BeY2P2S (P-6m2)

The formula and the starting structure were drawn at random, so another structure may well be more stable.

Method
The geometry is from PBEsol (VASP, 520 eV cutoff) under symmetry constraints. Single-point runs followed with G0W0@PBE (ABINIT) and r2SCAN (Quantum ESPRESSO). Values from the machine-learned potential SevenNet-l3i5 follow a separate relaxation.

Computing times, on virtual CPUs of a shared server
Method | k-points | One run
PBEsol (VASP) | 7×7×3 | not given
r2SCAN (Quantum ESPRESSO) | 7×7×3 | 5.3 min on 2 CPUs
HSE06@PBE (GPAW) | 4×4×2 | not given
G0W0@PBE (ABINIT) | 3×3×1 | not given
SevenNet-l3i5 | n/a | under 1 s on 1 CPU
One run is the wall time to compute the 6-atom cell from scratch, at fixed geometry with those k-points, plus any analysis of its bands, orbitals and charges, which differs between methods.

A machine-learned potential finds that this structure, once disturbed, distorts and gains at least 121 meV per atom. The G0W0@PBE k-mesh misses a band edge, which was reached by a step of 0.46 eV along the PBEsol bands. The formation energy's elemental references include orthorhombic P and the S8 molecule.

Properties
Property | Method and value
Band gap (eV) | PBEsol gives 0.78, G0W0@PBE gives 1.80, r2SCAN gives 1.21
Formation energy (eV/atom) | PBEsol gives −1.005, SevenNet-l3i5 gives −1.020
Volume per atom (Å³) | PBEsol gives 24.27, SevenNet-l3i5 gives 25.49
Harmonic-mean electron mass (m_e) | PBEsol gives 0.568
Harmonic-mean hole mass (m_e) | PBEsol gives 0.44
Highest TO phonon at Γ (cm⁻¹) | PBEsol gives 917, SevenNet-l3i5 gives 833

In PBEsol the gap is indirect; the conduction edge is mainly Y d.

Stability
At 0 K, PBEsol finds it unstable against strain.

Structure
The crystal is hexagonal (P-6m2). Its primitive cell in POSCAR format:
BeY2P2S
1.0
4.0654 0 0
-2.0327 3.5207 0
0 0 10.1751
Be P S Y
1 2 1 2
Direct
0.6667 0.3333 0.5
0.6667 0.3333 0.3055
0.6667 0.3333 0.6945
0 0 0
0.3333 0.6667 0.1788
0.3333 0.6667 0.8212

Y has 3 P at 2.68 and 3 S at 2.97 Å.